Relaxed structures from a DFT study of interstitial C at the coincidence interface of RuAl(110) with Ti-terminated TiN(111)

They can include metastable forms and reference structures, such as a clean host or a free molecule. Learned potentials proposed many of the starting structures, and made any amorphous part.

A slab (Al78CN63Ru78Ti84, net moment 13.6 μB), relaxed in r2SCAN with the first 68 atoms held:
304
Lattice="-2.9827 8.4365 0 -17.8964 -4.2182 0 0 0 33.09" pbc="T T F"
N -14.542 -3.151 12.512
N -12.57 -0.913 12.497
N -15.535 -0.338 12.491
N -18.515 0.248 12.505
N -10.617 1.309 12.548
N -13.598 1.882 12.526
N -16.556 2.457 12.535
N -11.647 4.104 12.512
N -14.607 4.693 12.485
N -3.623 5.074 12.537
N -17.485 -2.55 12.551
N -9.612 -1.518 12.564
N -4.587 0.071 12.612
N -7.617 0.705 12.587
N -2.596 2.283 12.603
N -5.631 2.909 12.602
N -19.497 3.048 12.554
N -8.658 3.514 12.564
N -6.622 5.694 12.595
N -9.627 6.313 12.62
N -4.571 7.875 12.579
Ti -11.995 2.434 13.645
Ti -12.896 -2.577 13.671
Ti -15.791 -1.997 13.681
Ti -18.78 -1.41 13.663
Ti -7.98 -0.923 13.706
Ti -10.929 -0.317 13.71
Ti -13.887 0.222 13.735
Ti -16.855 0.752 13.744
Ti -19.837 1.321 13.712
Ti -8.972 1.828 13.741
Ti -14.958 3.036 13.662
Ti -3.946 3.429 13.73
Ti -17.883 3.623 13.701
Ti -20.792 4.231 13.72
Ti -12.997 5.222 13.688
Ti -4.922 6.165 13.694
Ti -7.95 6.827 13.738
Ti -2.849 0.608 13.771
Ti -5.904 1.201 13.764
Ti -7.011 4.033 13.758
Ti -10.038 4.619 13.76
Ru -15.47 -3.628 15.797
Ru -12.335 0.42 15.821
Ru -9.36 0.365 15.821
Ru -15.378 0.53 15.838
Ru -18.414 0.641 15.845
Ru -15.34 4.634 15.788
Ru -6.486 0.363 15.936
Ru -0.652 0.641 15.897
Ru -12.19 4.625 15.875
Ru -6.302 4.822 15.922
Ru -3.452 4.836 15.864
Al -13.932 -1.593 16.047
Ru -3.638 0.549 16
Ru -9.165 4.659 15.965
Al -10.859 -1.746 16.077
Al -17.003 -1.483 16.068
Al -13.752 2.548 16.07
Al -10.732 2.527 16.069
Al -7.798 2.546 16.138
Al -16.845 2.63 16.089
Al -2.088 2.718 16.123
Al -19.919 2.755 16.115
Al -7.808 -1.767 16.24
Al -4.996 2.647 16.172
Al -4.99 6.977 16.248
Al -7.888 6.814 16.363
C -19.55 3.109 5.33
Ti -19.866 1.497 6.437
Ti -17.974 3.608 6.419
Ti -20.797 4.175 6.439
Ti -12.915 -2.595 6.508
Ti -15.887 -1.984 6.512
Ti -18.872 -1.395 6.539
Ti -7.924 -0.963 6.543
Ti -10.902 -0.362 6.516
Ti -13.911 0.222 6.508
Ti -16.877 0.805 6.517
Ti -8.919 1.842 6.542
Ti -11.896 2.447 6.516
Ti -14.906 3.041 6.511
Ti -9.918 4.657 6.542
Ti -12.89 5.257 6.515
Ti -2.958 0.613 6.556
Ti -5.95 1.234 6.553
Ti -3.963 3.448 6.555
Ti -6.944 4.055 6.557
Ti -4.969 6.24 6.556
Ti -7.927 6.856 6.557
N -16.224 -3.674 7.643
N -11.243 -2.048 7.619
N -14.233 -1.458 7.621
N -17.217 -0.863 7.632
N -12.242 0.76 7.619
N -1.321 1.157 7.648
N -15.231 1.355 7.62
N -18.216 1.953 7.632
N -10.248 2.978 7.65
N -13.236 3.573 7.617
N -2.308 3.944 7.639
N -16.211 4.17 7.61
N -11.242 5.793 7.65
N -6.274 -0.441 7.673
N -9.252 0.166 7.652
N -4.289 1.758 7.667
N -7.271 2.375 7.672
N -5.288 4.573 7.676
N -8.267 5.185 7.675
N -3.296 6.776 7.657
N -6.279 7.385 7.679
Ti -14.548 -3.146 8.819
Ti -17.561 -2.541 8.84
Ti -9.589 -1.514 8.846
Ti -12.573 -0.923 8.822
Ti -15.562 -0.327 8.841
Ti -18.556 0.262 8.839
Ti -10.588 1.294 8.849
Ti -13.572 1.89 8.824
Ti -16.546 2.495 8.825
Ti -14.553 4.71 8.831
Ti -4.622 0.086 8.896
Ti -7.605 0.694 8.879
Ti -2.642 2.275 8.881
Ti -5.611 2.892 8.886
Ti -19.532 3.081 8.873
Ti -8.599 3.506 8.883
Ti -11.585 4.11 8.85
Ti -3.619 5.086 8.868
Ti -6.613 5.707 8.89
Ti -9.593 6.318 8.875
Ti -4.62 7.917 8.871
N -12.907 -2.599 10.071
N -15.88 -2.014 10.079
N -18.864 -1.409 10.101
N -7.937 -0.978 10.125
N -10.921 -0.377 10.09
N -13.901 0.212 10.073
N -2.961 0.608 10.137
N -16.882 0.806 10.075
N -5.949 1.226 10.147
N -19.859 1.4 10.101
N -8.936 1.836 10.12
N -11.922 2.431 10.083
N -14.906 3.019 10.068
N -3.963 3.418 10.126
N -17.874 3.614 10.082
N -6.954 4.036 10.138
N -20.853 4.218 10.106
N -9.934 4.649 10.119
N -12.912 5.25 10.088
N -4.944 6.238 10.124
N -7.938 6.85 10.146
Ti -16.206 -3.685 11.345
Ti -11.243 -2.05 11.326
Ti -14.214 -1.46 11.316
Ti -17.204 -0.878 11.329
Ti -12.261 0.762 11.333
Ti -15.223 1.346 11.343
Ti -18.196 1.916 11.345
Ti -10.279 2.97 11.347
Ti -13.268 3.563 11.309
Ti -16.229 4.157 11.31
Ti -6.28 -0.449 11.39
Ti -9.278 0.17 11.362
Ti -1.284 1.13 11.373
Ti -4.271 1.754 11.418
Ti -7.277 2.361 11.392
Ti -2.307 3.941 11.353
Ti -5.303 4.562 11.384
Ti -8.297 5.195 11.408
Ti -11.269 5.785 11.372
Ti -3.274 6.752 11.362
Ti -6.267 7.378 11.398
Al -16.866 4.732 18.047
Al -16.899 -3.651 18.087
Ru -15.394 -1.578 18.088
Ru -12.378 -1.641 18.081
Ru -18.389 -1.537 18.134
Al -10.866 0.449 18.071
Al -16.878 0.545 18.073
Al -13.86 0.483 18.06
Ru -15.347 2.603 18.097
Ru -12.339 2.561 18.107
Ru -9.369 2.567 18.145
Ru -18.371 2.663 18.112
Al -13.844 4.673 18.062
Al -1.973 4.784 18.1
Ru -9.386 -1.673 18.152
Al -7.918 0.464 18.154
Al -4.97 0.513 18.222
Al -1.992 0.568 18.171
Ru -6.415 2.605 18.186
Ru -3.46 2.655 18.174
Al -10.842 4.656 18.151
Al -7.855 4.699 18.209
Al -4.912 4.752 18.168
Ru -3.454 6.901 18.182
Ru -9.395 6.784 18.278
Ru -6.41 6.863 18.279
Al -16.864 -1.581 20.23
Al -13.877 -1.606 20.206
Al -10.898 -1.628 20.237
Ru -18.356 0.532 20.219
Ru -15.365 0.509 20.199
Ru -12.377 0.485 20.203
Ru -9.41 0.479 20.241
Ru -0.455 0.542 20.245
Al -16.857 2.624 20.217
Al -13.864 2.598 20.218
Ru -18.351 4.743 20.201
Ru -15.366 4.713 20.192
Ru -12.384 4.692 20.228
Al -7.931 -1.628 20.316
Ru -6.434 0.493 20.289
Ru -3.442 0.526 20.293
Al -19.838 2.643 20.263
Al -10.883 2.59 20.251
Al -7.911 2.598 20.289
Al -4.928 2.623 20.299
Al -1.953 2.64 20.272
Ru -9.393 4.698 20.281
Ru -6.404 4.725 20.292
Ru -3.43 4.749 20.259
Al -4.911 6.855 20.334
Al -7.906 6.83 20.36
Al -16.851 -3.699 22.338
Ru -15.364 -1.598 22.337
Ru -12.389 -1.61 22.342
Al -16.856 0.512 22.322
Al -13.874 0.502 22.316
Al -10.9 0.496 22.342
Ru -15.366 2.612 22.335
Ru -12.386 2.604 22.35
Al -16.857 4.725 22.315
Al -13.881 4.712 22.326
Ru -18.345 -1.59 22.363
Ru -9.417 -1.617 22.381
Al -7.925 0.496 22.376
Al -4.932 0.506 22.391
Al -1.936 0.518 22.373
Ru -18.343 2.624 22.355
Ru -9.405 2.606 22.383
Ru -6.42 2.613 22.404
Ru -3.435 2.623 22.395
Al -10.902 4.712 22.36
Al -7.908 4.721 22.388
Al -4.916 4.732 22.385
Al -1.938 4.735 22.355
Ru -9.411 6.825 22.416
Ru -6.411 6.839 22.425
Ru -3.422 6.847 22.396
Al -13.876 -1.604 24.445
Ru -18.34 0.51 24.445
Ru -15.364 0.507 24.426
Ru -12.391 0.502 24.436
Al -16.852 2.616 24.449
Al -13.879 2.612 24.445
Ru -18.343 4.729 24.435
Ru -15.37 4.721 24.43
Ru -12.394 4.716 24.449
Al -16.85 -1.599 24.452
Al -10.906 -1.608 24.466
Al -7.924 -1.608 24.495
Ru -9.413 0.501 24.462
Ru -6.426 0.505 24.48
Ru -3.431 0.511 24.479
Ru -0.442 0.514 24.459
Al -19.827 2.62 24.478
Al -10.902 2.61 24.468
Al -7.917 2.612 24.494
Al -4.925 2.616 24.5
Al -1.935 2.619 24.479
Ru -9.409 4.717 24.473
Ru -6.416 4.723 24.483
Ru -3.426 4.727 24.472
Al -7.913 6.832 24.512
Al -4.916 6.837 24.506
Al -16.842 -3.715 26.537
Ru -15.362 -1.603 26.546
Al -16.846 0.506 26.526
Al -13.881 0.505 26.523
Al -10.911 0.505 26.54
Ru -15.364 2.615 26.544
Al -16.855 4.723 26.525
Al -13.888 4.726 26.53
Al -10.91 4.727 26.548
Al -1.925 4.725 26.547
Ru -18.334 -1.602 26.561
Ru -12.396 -1.605 26.552
Ru -9.421 -1.605 26.572
Al -7.925 0.506 26.557
Al -4.927 0.505 26.563
Al -1.93 0.503 26.555
Ru -18.332 2.616 26.558
Ru -12.398 2.613 26.554
Ru -9.417 2.614 26.575
Ru -6.422 2.615 26.588
Ru -3.424 2.616 26.581
Al -7.917 4.726 26.562
Al -4.917 4.726 26.563
Ru -9.413 6.833 26.589
Ru -6.414 6.834 26.594
Ru -3.418 6.835 26.581

A slab (Al78CN63Ru78Ti84, net moment 14.1 μB), relaxed in r2SCAN with the first 68 atoms held:
304
Lattice="-2.9827 8.4365 0 -17.8964 -4.2182 0 0 0 33.09" pbc="T T F"
N -14.542 -3.151 12.512
N -12.57 -0.913 12.497
N -15.535 -0.338 12.491
N -18.515 0.248 12.505
N -10.617 1.309 12.548
N -13.598 1.882 12.526
N -16.556 2.457 12.535
N -11.647 4.104 12.512
N -14.607 4.693 12.485
N -3.623 5.074 12.537
N -17.485 -2.55 12.551
N -9.612 -1.518 12.564
N -4.587 0.071 12.612
N -7.617 0.705 12.587
N -2.596 2.283 12.603
N -5.631 2.909 12.602
N -19.497 3.048 12.554
N -8.658 3.514 12.564
N -6.622 5.694 12.595
N -9.627 6.313 12.62
N -4.571 7.875 12.579
Ti -11.995 2.434 13.645
Ti -12.896 -2.577 13.671
Ti -15.791 -1.997 13.681
Ti -18.78 -1.41 13.663
Ti -7.98 -0.923 13.706
Ti -10.929 -0.317 13.71
Ti -13.887 0.222 13.735
Ti -16.855 0.752 13.744
Ti -19.837 1.321 13.712
Ti -8.972 1.828 13.741
Ti -14.958 3.036 13.662
Ti -3.946 3.429 13.73
Ti -17.883 3.623 13.701
Ti -20.792 4.231 13.72
Ti -12.997 5.222 13.688
Ti -4.922 6.165 13.694
Ti -7.95 6.827 13.738
Ti -2.849 0.608 13.771
Ti -5.904 1.201 13.764
Ti -7.011 4.033 13.758
Ti -10.038 4.619 13.76
Ru -15.47 -3.628 15.797
Ru -12.335 0.42 15.821
Ru -9.36 0.365 15.821
Ru -15.378 0.53 15.838
Ru -18.414 0.641 15.845
Ru -15.34 4.634 15.788
Ru -6.486 0.363 15.936
Ru -0.652 0.641 15.897
Ru -12.19 4.625 15.875
Ru -6.302 4.822 15.922
Ru -3.452 4.836 15.864
Al -13.932 -1.593 16.047
Ru -3.638 0.549 16
Ru -9.165 4.659 15.965
Al -10.859 -1.746 16.077
Al -17.003 -1.483 16.068
Al -13.752 2.548 16.07
Al -10.732 2.527 16.069
Al -7.798 2.546 16.138
Al -16.845 2.63 16.089
Al -2.088 2.718 16.123
Al -19.919 2.755 16.115
Al -7.808 -1.767 16.24
Al -4.996 2.647 16.172
Al -4.99 6.977 16.248
Al -7.888 6.814 16.363
Ti -17.89 -4.203 6.53
Ti -12.9 -2.586 6.501
Ti -15.892 -1.993 6.508
Ti -18.881 -1.392 6.531
Ti -7.922 -0.964 6.541
Ti -10.908 -0.364 6.515
Ti -13.898 0.226 6.502
Ti -16.889 0.818 6.508
Ti -19.877 1.419 6.528
Ti -8.919 1.845 6.539
Ti -11.9 2.445 6.516
Ti -14.89 3.04 6.504
Ti -17.882 3.633 6.511
Ti -9.914 4.658 6.541
Ti -12.895 5.257 6.517
Ti -4.96 6.248 6.55
Ti -2.974 0.623 6.551
Ti -5.944 1.236 6.555
Ti -3.969 3.437 6.551
Ti -6.941 4.049 6.556
Ti -7.932 6.863 6.556
N -16.224 -3.674 7.629
N -11.242 -2.048 7.623
N -14.23 -1.455 7.616
N -17.218 -0.861 7.63
N -9.254 0.165 7.648
N -12.239 0.762 7.623
N -15.228 1.354 7.615
N -18.214 1.952 7.63
N -10.25 2.979 7.647
N -13.235 3.574 7.622
N -16.222 4.166 7.616
N -11.243 5.792 7.648
N -6.275 -0.438 7.674
N -1.311 1.149 7.657
N -4.291 1.76 7.676
N -7.271 2.373 7.672
N -2.307 3.96 7.653
N -5.289 4.572 7.675
N -8.266 5.185 7.672
N -3.3 6.775 7.656
N -6.281 7.387 7.677
Ti -14.565 -3.139 8.823
Ti -17.542 -2.546 8.846
Ti -9.59 -1.515 8.845
Ti -12.573 -0.921 8.824
Ti -15.559 -0.326 8.828
Ti -18.543 0.272 8.846
Ti -10.586 1.294 8.848
Ti -13.571 1.888 8.825
Ti -16.552 2.481 8.828
Ti -19.532 3.083 8.848
Ti -14.569 4.705 8.827
Ti -4.623 0.086 8.899
Ti -7.605 0.695 8.877
Ti -2.628 2.278 8.875
Ti -5.613 2.891 8.89
Ti -8.599 3.507 8.881
Ti -11.586 4.111 8.85
Ti -3.628 5.094 8.871
Ti -6.613 5.707 8.886
Ti -9.594 6.317 8.874
Ti -4.621 7.908 8.875
N -12.906 -2.599 10.072
N -15.878 -2.01 10.081
N -18.864 -1.41 10.103
N -7.937 -0.978 10.125
N -10.921 -0.377 10.089
N -13.901 0.212 10.071
N -2.961 0.61 10.137
N -16.877 0.803 10.078
N -5.95 1.226 10.148
N -19.859 1.403 10.101
N -8.936 1.835 10.119
N -11.922 2.431 10.083
N -14.906 3.019 10.069
N -3.962 3.416 10.127
N -17.876 3.614 10.081
N -6.954 4.036 10.137
N -20.851 4.217 10.106
N -9.935 4.65 10.119
N -12.913 5.249 10.086
N -4.95 6.236 10.129
N -7.938 6.85 10.146
Ti -16.206 -3.687 11.35
Ti -11.242 -2.051 11.326
Ti -14.215 -1.462 11.312
Ti -17.205 -0.879 11.325
Ti -12.26 0.762 11.334
Ti -15.223 1.345 11.343
Ti -10.28 2.971 11.347
Ti -13.266 3.564 11.31
Ti -16.226 4.158 11.315
Ti -6.28 -0.448 11.389
Ti -9.279 0.17 11.362
Ti -1.287 1.131 11.378
Ti -4.27 1.754 11.418
Ti -18.197 1.917 11.35
Ti -7.277 2.36 11.392
Ti -2.309 3.938 11.36
Ti -5.303 4.562 11.386
Ti -8.296 5.195 11.407
Ti -11.267 5.785 11.373
Ti -3.272 6.752 11.365
Ti -6.266 7.378 11.399
Al -16.867 4.732 18.044
Al -16.9 -3.651 18.087
Ru -15.395 -1.578 18.086
Ru -12.377 -1.64 18.081
Ru -18.39 -1.537 18.134
Al -10.865 0.449 18.071
Al -16.879 0.545 18.073
Al -13.86 0.484 18.059
Ru -15.347 2.604 18.096
Ru -12.338 2.562 18.105
Ru -9.368 2.568 18.144
Ru -18.372 2.663 18.113
Al -13.843 4.674 18.059
Al -1.974 4.785 18.1
Ru -9.385 -1.672 18.152
Al -7.917 0.465 18.155
Al -4.969 0.513 18.224
Al -1.992 0.568 18.173
Ru -6.415 2.606 18.186
Ru -3.46 2.655 18.174
Al -10.84 4.657 18.152
Al -7.854 4.699 18.211
Al -4.912 4.752 18.17
Ru -3.455 6.901 18.183
Ru -9.394 6.784 18.278
Ru -6.41 6.863 18.281
Al -16.86 -1.581 20.223
Al -13.879 -1.605 20.204
Al -10.898 -1.626 20.235
Ru -18.358 0.532 20.221
Ru -15.365 0.511 20.197
Ru -12.378 0.485 20.2
Ru -9.407 0.479 20.242
Ru -0.456 0.54 20.247
Al -16.857 2.624 20.215
Al -13.863 2.599 20.216
Al -10.887 2.591 20.244
Ru -18.351 4.743 20.198
Ru -15.366 4.714 20.189
Ru -12.384 4.693 20.226
Al -7.928 -1.627 20.317
Ru -6.433 0.493 20.292
Ru -3.443 0.524 20.296
Al -19.841 2.643 20.265
Al -7.91 2.6 20.287
Al -4.928 2.623 20.299
Al -1.954 2.639 20.27
Ru -9.391 4.701 20.284
Ru -6.402 4.728 20.295
Ru -3.431 4.75 20.262
Al -4.913 6.855 20.339
Al -7.904 6.831 20.365
Al -16.849 -3.702 22.336
Ru -18.334 -1.59 22.35
Ru -15.364 -1.597 22.338
Ru -12.391 -1.61 22.339
Al -16.854 0.515 22.32
Al -13.874 0.503 22.312
Al -10.902 0.494 22.339
Ru -15.364 2.614 22.333
Al -16.856 4.725 22.31
Al -13.882 4.713 22.322
Ru -9.418 -1.616 22.378
Al -7.92 0.497 22.384
Al -4.931 0.507 22.404
Al -1.942 0.518 22.383
Ru -18.342 2.623 22.352
Ru -12.386 2.605 22.35
Ru -9.416 2.607 22.369
Ru -6.42 2.614 22.397
Ru -3.434 2.624 22.389
Al -10.903 4.715 22.359
Al -7.903 4.723 22.398
Al -4.917 4.732 22.399
Al -1.942 4.735 22.363
Ru -9.409 6.826 22.42
Ru -6.411 6.839 22.432
Ru -3.423 6.846 22.399
Al -13.878 -1.603 24.447
Ru -18.333 0.514 24.442
Ru -15.362 0.509 24.422
Ru -12.394 0.502 24.432
Al -16.85 2.617 24.443
Al -13.878 2.613 24.447
Al -7.955 2.612 24.444
Al -1.897 2.619 24.43
Ru -18.338 4.727 24.428
Ru -15.37 4.722 24.425
Ru -12.399 4.719 24.442
Al -16.849 -1.598 24.46
Al -10.908 -1.606 24.46
Al -7.923 -1.601 24.492
Ru -9.421 0.498 24.459
Ru -6.423 0.517 24.509
Ru -3.436 0.525 24.511
Ru -0.434 0.512 24.458
Al -19.827 2.615 24.475
Al -10.903 2.61 24.476
Al -4.925 2.618 24.479
Ru -9.417 4.721 24.472
Ru -6.412 4.711 24.516
Ru -3.428 4.716 24.501
Al -7.91 6.827 24.523
Al -4.919 6.843 24.517
Al -16.831 -3.694 26.537
Ru -15.357 -1.595 26.547
Ru -12.389 -1.601 26.547
Al -16.851 0.502 26.527
Al -13.881 0.506 26.521
Al -10.906 0.511 26.54
Ru -15.371 2.614 26.539
Al -16.851 4.733 26.523
Al -13.892 4.719 26.528
Al -10.921 4.708 26.548
Ru -18.355 -1.598 26.561
Ru -9.426 -1.614 26.565
Al -7.945 0.487 26.569
Al -4.94 0.454 26.598
Al -1.914 0.488 26.572
Ru -18.327 2.627 26.551
Ru -12.402 2.608 26.554
Ru -9.395 2.614 26.575
Ru -6.419 2.617 26.64
Ru -3.429 2.616 26.633
Al -7.933 4.746 26.58
Al -1.907 4.747 26.56
Al -4.905 4.778 26.595
Ru -9.435 6.815 26.594
Ru -6.413 6.835 26.611
Ru -3.397 6.855 26.586
C -4.921 2.603 27.709

A slab (Al78CN63Ru78Ti84, net moment 14.9 μB), relaxed in r2SCAN with the first 68 atoms held:
304
Lattice="-2.9827 8.4365 0 -17.8964 -4.2182 0 0 0 33.09" pbc="T T F"
N -14.542 -3.151 12.512
N -12.57 -0.913 12.497
N -15.535 -0.338 12.491
N -18.515 0.248 12.505
N -10.617 1.309 12.548
N -13.598 1.882 12.526
N -16.556 2.457 12.535
N -11.647 4.104 12.512
N -14.607 4.693 12.485
N -3.623 5.074 12.537
N -17.485 -2.55 12.551
N -9.612 -1.518 12.564
N -4.587 0.071 12.612
N -7.617 0.705 12.587
N -2.596 2.283 12.603
N -5.631 2.909 12.602
N -19.497 3.048 12.554
N -8.658 3.514 12.564
N -6.622 5.694 12.595
N -9.627 6.313 12.62
N -4.571 7.875 12.579
Ti -11.995 2.434 13.645
Ti -12.896 -2.577 13.671
Ti -15.791 -1.997 13.681
Ti -18.78 -1.41 13.663
Ti -7.98 -0.923 13.706
Ti -10.929 -0.317 13.71
Ti -13.887 0.222 13.735
Ti -16.855 0.752 13.744
Ti -19.837 1.321 13.712
Ti -8.972 1.828 13.741
Ti -14.958 3.036 13.662
Ti -3.946 3.429 13.73
Ti -17.883 3.623 13.701
Ti -20.792 4.231 13.72
Ti -12.997 5.222 13.688
Ti -4.922 6.165 13.694
Ti -7.95 6.827 13.738
Ti -2.849 0.608 13.771
Ti -5.904 1.201 13.764
Ti -7.011 4.033 13.758
Ti -10.038 4.619 13.76
Ru -15.47 -3.628 15.797
Ru -12.335 0.42 15.821
Ru -9.36 0.365 15.821
Ru -15.378 0.53 15.838
Ru -18.414 0.641 15.845
Ru -15.34 4.634 15.788
Ru -6.486 0.363 15.936
Ru -0.652 0.641 15.897
Ru -12.19 4.625 15.875
Ru -6.302 4.822 15.922
Ru -3.452 4.836 15.864
Al -13.932 -1.593 16.047
Ru -3.638 0.549 16
Ru -9.165 4.659 15.965
Al -10.859 -1.746 16.077
Al -17.003 -1.483 16.068
Al -13.752 2.548 16.07
Al -10.732 2.527 16.069
Al -7.798 2.546 16.138
Al -16.845 2.63 16.089
Al -2.088 2.718 16.123
Al -19.919 2.755 16.115
Al -7.808 -1.767 16.24
Al -4.996 2.647 16.172
Al -4.99 6.977 16.248
Al -7.888 6.814 16.363
C -6.291 7.276 5.335
Ti -17.881 -4.215 6.546
Ti -12.899 -2.585 6.5
Ti -15.884 -1.994 6.505
Ti -18.874 -1.402 6.53
Ti -7.929 -0.961 6.544
Ti -10.916 -0.367 6.514
Ti -13.894 0.227 6.503
Ti -2.993 0.525 6.477
Ti -16.883 0.818 6.507
Ti -19.866 1.417 6.532
Ti -8.921 1.846 6.536
Ti -11.911 2.444 6.515
Ti -14.888 3.037 6.504
Ti -3.977 3.426 6.549
Ti -17.876 3.632 6.51
Ti -9.916 4.655 6.54
Ti -12.899 5.257 6.518
Ti -5.007 6.305 6.486
Ti -7.867 6.898 6.493
Ti -5.951 1.229 6.565
Ti -6.945 4.041 6.563
N -16.222 -3.678 7.626
N -11.241 -2.049 7.626
N -14.228 -1.455 7.617
N -17.217 -0.864 7.628
N -9.258 0.166 7.646
N -12.239 0.762 7.626
N -1.309 1.139 7.645
N -15.227 1.353 7.617
N -18.212 1.948 7.631
N -10.253 2.979 7.644
N -13.235 3.576 7.625
N -2.312 3.953 7.641
N -16.219 4.165 7.616
N -11.239 5.794 7.645
N -6.284 -0.423 7.679
N -4.298 1.753 7.667
N -7.271 2.374 7.663
N -5.302 4.566 7.656
N -8.257 5.18 7.653
N -3.285 6.783 7.66
N -6.283 7.392 7.826
Ti -14.563 -3.14 8.823
Ti -17.537 -2.546 8.842
Ti -9.587 -1.515 8.846
Ti -12.572 -0.921 8.825
Ti -15.561 -0.329 8.828
Ti -18.549 0.265 8.843
Ti -10.587 1.295 8.846
Ti -13.572 1.887 8.827
Ti -2.634 2.262 8.846
Ti -16.553 2.479 8.828
Ti -11.583 4.115 8.848
Ti -14.567 4.705 8.827
Ti -3.643 5.1 8.846
Ti -4.638 0.1 8.912
Ti -7.612 0.702 8.878
Ti -5.621 2.889 8.884
Ti -19.523 3.082 8.851
Ti -8.601 3.505 8.878
Ti -6.615 5.692 8.894
Ti -9.575 6.321 8.853
Ti -4.603 7.912 8.889
N -12.906 -2.599 10.072
N -15.877 -2.01 10.083
N -18.866 -1.413 10.098
N -7.936 -0.976 10.123
N -10.921 -0.377 10.09
N -13.902 0.212 10.072
N -2.96 0.614 10.143
N -16.878 0.801 10.078
N -19.861 1.4 10.097
N -8.94 1.836 10.122
N -11.922 2.432 10.083
N -14.905 3.019 10.07
N -3.962 3.417 10.12
N -17.874 3.612 10.084
N -6.956 4.036 10.142
N -20.848 4.218 10.11
N -9.932 4.652 10.115
N -12.913 5.25 10.086
N -4.947 6.233 10.133
N -5.952 1.228 10.154
N -7.94 6.849 10.151
Ti -16.209 -3.687 11.348
Ti -11.242 -2.051 11.326
Ti -14.215 -1.461 11.313
Ti -17.205 -0.879 11.324
Ti -12.261 0.762 11.335
Ti -15.222 1.345 11.344
Ti -10.278 2.97 11.345
Ti -13.265 3.565 11.31
Ti -16.227 4.158 11.314
Ti -6.284 -0.45 11.389
Ti -9.281 0.171 11.363
Ti -1.289 1.136 11.379
Ti -4.267 1.757 11.418
Ti -18.195 1.915 11.351
Ti -7.275 2.361 11.387
Ti -2.311 3.937 11.353
Ti -5.3 4.562 11.386
Ti -8.3 5.196 11.408
Ti -11.267 5.785 11.371
Ti -3.272 6.747 11.364
Ti -6.268 7.377 11.396
Al -16.867 4.732 18.047
Al -16.899 -3.651 18.087
Ru -15.394 -1.578 18.088
Ru -12.378 -1.64 18.081
Ru -18.389 -1.537 18.134
Al -10.866 0.449 18.071
Al -16.878 0.545 18.073
Al -13.86 0.484 18.06
Ru -15.347 2.603 18.097
Ru -12.338 2.562 18.107
Ru -9.369 2.567 18.145
Ru -18.371 2.663 18.112
Al -13.844 4.673 18.062
Al -1.973 4.785 18.099
Ru -9.386 -1.673 18.152
Al -7.918 0.464 18.154
Al -4.97 0.513 18.222
Al -1.992 0.568 18.17
Ru -6.415 2.605 18.186
Ru -3.46 2.655 18.174
Al -10.841 4.656 18.151
Al -7.854 4.699 18.209
Al -4.912 4.752 18.168
Ru -3.454 6.902 18.183
Ru -9.395 6.784 18.277
Ru -6.41 6.863 18.28
Al -16.864 -1.581 20.23
Al -13.877 -1.605 20.206
Al -10.898 -1.628 20.237
Ru -18.356 0.532 20.219
Ru -15.366 0.51 20.199
Ru -12.377 0.485 20.202
Ru -9.41 0.479 20.241
Ru -0.455 0.542 20.244
Al -16.857 2.624 20.216
Al -13.865 2.598 20.218
Ru -18.352 4.743 20.2
Ru -15.366 4.713 20.192
Ru -12.384 4.692 20.228
Al -7.931 -1.628 20.316
Ru -6.434 0.493 20.289
Ru -3.442 0.526 20.292
Al -19.838 2.643 20.263
Al -10.883 2.591 20.251
Al -7.911 2.598 20.289
Al -4.928 2.623 20.298
Al -1.953 2.641 20.272
Ru -9.393 4.699 20.28
Ru -6.404 4.725 20.292
Ru -3.43 4.749 20.259
Al -4.911 6.855 20.334
Al -7.906 6.83 20.36
Al -16.851 -3.699 22.338
Ru -15.364 -1.598 22.337
Ru -12.389 -1.61 22.342
Al -16.856 0.512 22.322
Al -13.874 0.502 22.316
Al -10.9 0.496 22.342
Ru -15.366 2.612 22.335
Ru -12.386 2.604 22.349
Al -16.857 4.725 22.315
Al -13.881 4.712 22.326
Ru -18.345 -1.59 22.363
Ru -9.417 -1.617 22.381
Al -7.925 0.496 22.376
Al -4.932 0.506 22.391
Al -1.936 0.518 22.373
Ru -18.343 2.624 22.354
Ru -9.405 2.606 22.383
Ru -6.42 2.613 22.404
Ru -3.435 2.623 22.395
Al -10.902 4.712 22.359
Al -7.908 4.721 22.388
Al -4.916 4.732 22.385
Al -1.938 4.735 22.355
Ru -9.411 6.825 22.416
Ru -6.411 6.839 22.425
Ru -3.422 6.847 22.396
Al -13.876 -1.604 24.445
Ru -18.34 0.51 24.445
Ru -15.365 0.507 24.426
Ru -12.391 0.502 24.436
Al -16.852 2.617 24.449
Al -13.879 2.612 24.445
Ru -18.343 4.729 24.434
Ru -15.37 4.721 24.43
Ru -12.394 4.716 24.448
Al -16.85 -1.599 24.452
Al -10.906 -1.608 24.466
Al -7.924 -1.608 24.495
Ru -9.413 0.501 24.462
Ru -6.426 0.505 24.48
Ru -3.431 0.511 24.479
Ru -0.442 0.514 24.459
Al -19.827 2.62 24.478
Al -10.902 2.61 24.468
Al -7.917 2.612 24.494
Al -4.925 2.616 24.5
Al -1.935 2.619 24.479
Ru -9.409 4.718 24.472
Ru -6.416 4.723 24.483
Ru -3.426 4.727 24.472
Al -7.913 6.832 24.512
Al -4.916 6.837 24.506
Al -16.842 -3.715 26.537
Ru -15.362 -1.603 26.546
Al -16.846 0.506 26.526
Al -13.881 0.505 26.523
Al -10.911 0.505 26.539
Ru -15.364 2.615 26.544
Al -16.855 4.723 26.525
Al -13.888 4.726 26.53
Al -10.91 4.727 26.548
Al -1.926 4.725 26.547
Ru -18.334 -1.602 26.561
Ru -12.396 -1.605 26.552
Ru -9.421 -1.605 26.572
Al -7.925 0.505 26.557
Al -4.927 0.504 26.563
Al -1.93 0.503 26.555
Ru -18.332 2.616 26.558
Ru -12.398 2.613 26.553
Ru -9.417 2.614 26.575
Ru -6.422 2.615 26.588
Ru -3.424 2.615 26.581
Al -7.917 4.726 26.562
Al -4.917 4.725 26.563
Ru -9.413 6.833 26.589
Ru -6.414 6.834 26.594
Ru -3.418 6.834 26.582
